Relaxed surfaces of Co2Al2Si (P-3m1)

Miller indices refer to the conventional cell with roughly a = 3.9 Å, c = 4.9 Å. A slab's termination, or an adsorbate's site, needn't be the most stable one. Unless it was free, the lattice is the bulk crystal's, which may come from another functional.

A (0001) slab (4 Al, 4 Co and 2 Si atoms), relaxed in RPBE:
10
Lattice="3.9185 0 0 -1.9592 3.3935 0 0 0 22.5737" pbc="T T F"
Al 0 2.262 7.043
Co 1.959 1.131 8.09
Si 0 0 8.764
Co 0 2.262 9.509
Al 1.959 1.131 10.561
Al 0 2.262 12.013
Co 1.959 1.131 13.065
Si 0 0 13.81
Co 0 2.262 14.484
Al 1.959 1.131 15.53

A (0001) slab with N added as an adsorbate (12 Al, 12 Co, 1 N and 6 Si atoms), relaxed in RPBE with the first 15 atoms held:
31
Lattice="0 6.787 0 -5.8777 3.3935 0 0 0 22.5737" pbc="T T F"
Al -3.918 2.262 5.793
Al 0 2.262 5.793
Al -1.959 5.656 5.793
Co -1.959 1.131 6.84
Co -3.918 4.525 6.84
Co 0 4.525 6.84
Si 0 0 7.514
Si -1.959 3.394 7.514
Si -3.918 6.787 7.514
Co -3.918 2.262 8.259
Co 0 2.262 8.259
Co -1.959 5.656 8.259
Al -1.959 1.131 9.311
Al -3.918 4.525 9.311
Al 0 4.525 9.311
Al -1.959 5.656 10.627
Al -3.918 2.262 10.793
Al 0 2.262 10.793
Co -1.959 1.149 11.892
Co -3.934 4.516 11.892
Co -5.863 7.909 11.892
Si -1.959 3.348 12.509
Si -5.838 3.416 12.509
Si -3.958 6.81 12.509
Co -1.959 5.656 12.896
Co -3.918 2.262 13.362
Co 0 2.262 13.362
Al -3.608 4.704 14.431
Al -0.31 4.704 14.431
Al -1.959 7.56 14.431
N -1.959 5.656 14.954

A (0001) slab with N added as an adsorbate (12 Al, 12 Co, 1 N and 6 Si atoms), relaxed in RPBE with the first 15 atoms held:
31
Lattice="0 6.787 0 -5.8777 3.3935 0 0 0 22.5737" pbc="T T F"
Al -3.918 2.262 5.793
Al 0 2.262 5.793
Al -1.959 5.656 5.793
Co -1.959 1.131 6.84
Co -3.918 4.525 6.84
Co 0 4.525 6.84
Si 0 0 7.514
Si -1.959 3.394 7.514
Si -3.918 6.787 7.514
Co -3.918 2.262 8.259
Co 0 2.262 8.259
Co -1.959 5.656 8.259
Al -1.959 1.131 9.311
Al -3.918 4.525 9.311
Al 0 4.525 9.311
Al 0 2.261 10.736
Al -3.907 2.261 10.754
Al -1.971 5.654 10.754
Co 0 4.514 11.78
Co -1.919 1.13 11.88
Co -3.959 4.523 11.88
Si 0 6.727 12.31
Si -1.965 3.405 12.469
Si -3.913 6.799 12.469
Co 0 2.431 13.265
Co -2.052 5.598 13.256
Co -3.826 8.992 13.256
Al 0 4.854 14.252
Al -4.127 4.322 14.394
Al -1.751 7.716 14.394
N 0 1.472 14.846

A (0001) slab with O added as an adsorbate (12 Al, 12 Co, 1 O and 6 Si atoms), relaxed in RPBE with the first 15 atoms held:
31
Lattice="0 6.787 0 -5.8777 3.3935 0 0 0 22.5737" pbc="T T F"
Al -3.918 2.262 5.793
Al 0 2.262 5.793
Al -1.959 5.656 5.793
Co -1.959 1.131 6.84
Co -3.918 4.525 6.84
Co 0 4.525 6.84
Si 0 0 7.514
Si -1.959 3.394 7.514
Si -3.918 6.787 7.514
Co -3.918 2.262 8.259
Co 0 2.262 8.259
Co -1.959 5.656 8.259
Al -1.959 1.131 9.311
Al -3.918 4.525 9.311
Al 0 4.525 9.311
Al 0 2.259 10.743
Al -3.897 2.26 10.754
Al -1.98 5.654 10.754
Co 0 4.528 11.769
Co -1.933 1.129 11.887
Co -3.945 4.523 11.887
Si 0 6.734 12.239
Si -1.97 3.404 12.461
Si -3.907 6.798 12.461
Co 0 2.499 13.215
Co -2.047 5.601 13.273
Co -3.83 8.995 13.273
Al 0 4.873 14.255
Al -4.243 4.301 14.371
Al -1.635 7.695 14.371
O 0 1.468 14.999

A (0001) slab with O added as an adsorbate (12 Al, 12 Co, 1 O and 6 Si atoms), relaxed in RPBE with the first 15 atoms held:
31
Lattice="0 6.787 0 -5.8777 3.3935 0 0 0 22.5737" pbc="T T F"
Al -3.918 2.262 5.793
Al 0 2.262 5.793
Al -1.959 5.656 5.793
Co -1.959 1.131 6.84
Co -3.918 4.525 6.84
Co 0 4.525 6.84
Si 0 0 7.514
Si -1.959 3.394 7.514
Si -3.918 6.787 7.514
Co -3.918 2.262 8.259
Co 0 2.262 8.259
Co -1.959 5.656 8.259
Al -1.959 1.131 9.311
Al -3.918 4.525 9.311
Al 0 4.525 9.311
Al 0 2.262 10.641
Al -3.918 2.262 10.792
Al -1.959 5.656 10.792
Co -3.886 4.506 11.876
Co 0 4.562 11.876
Co -1.992 7.899 11.876
Si -1.986 3.409 12.499
Si -3.892 6.803 12.499
Si 0 6.756 12.499
Co 0 2.262 12.898
Co -3.918 2.262 13.387
Co -1.959 5.656 13.387
Al -1.7 1.281 14.372
Al 0 4.225 14.372
Al -4.178 4.674 14.372
O 0 2.262 14.994

A (0001) slab (12 Al, 12 Co and 6 Si atoms), relaxed in RPBE with the first 15 atoms held:
30
Lattice="0 6.787 0 -5.8777 3.3935 0 0 0 22.5737" pbc="T T F"
Al -3.918 2.262 5.793
Al 0 2.262 5.793
Al -1.959 5.656 5.793
Co -1.959 1.131 6.84
Co -3.918 4.525 6.84
Co 0 4.525 6.84
Si 0 0 7.514
Si -1.959 3.394 7.514
Si -3.918 6.787 7.514
Co -3.918 2.262 8.259
Co 0 2.262 8.259
Co -1.959 5.656 8.259
Al -1.959 1.131 9.311
Al -3.918 4.525 9.311
Al 0 4.525 9.311
Al -3.919 2.267 10.762
Al 0 2.267 10.762
Al -1.959 5.66 10.762
Co -1.961 1.139 11.813
Co -3.916 4.532 11.813
Co 0 4.528 11.813
Si 0 0.005 12.535
Si -1.959 3.399 12.569
Si -3.919 6.793 12.569
Co -3.922 2.27 13.23
Co 0 2.264 13.231
Co -1.956 5.664 13.23
Al -1.958 1.136 14.276
Al -3.919 4.529 14.276
Al 0 4.53 14.276
